Relaxed surfaces of LiAl3GaP3Se2 (Cmc21)

Miller indices refer to the conventional cell with roughly a = 3.9 Å, b = 34.6 Å, c = 6.4 Å. A slab's termination, or an adsorbate's site, needn't be the most stable one. Unless it was free, the lattice is the bulk crystal's, which may come from another functional.

A (010) slab (6 Al, 2 Ga, 2 Li, 6 P and 4 Se atoms), relaxed in r2SCAN:
20
Lattice="3.8737 0 0 0 6.3963 0 0 0 29.0292" pbc="T T F"
Se 0 0.63 7.039
Li 0 3.074 7.314
Al 1.937 0.034 8.332
Se 1.937 4.034 8.417
P 1.937 0.836 10.573
Ga 1.937 3.211 10.689
Al 0 0.04 11.695
P 0 4.044 11.765
P 0 0.844 13.932
Al 0 3.233 13.989
Al 1.937 0.035 15.04
P 1.937 4.042 15.097
P 1.937 0.846 17.264
Al 1.937 3.238 17.334
Ga 0 0.012 18.34
P 0 4.034 18.456
Se 0 0.836 20.612
Al 0 3.232 20.697
Li 1.937 6.272 21.715
Se 1.937 3.828 21.99
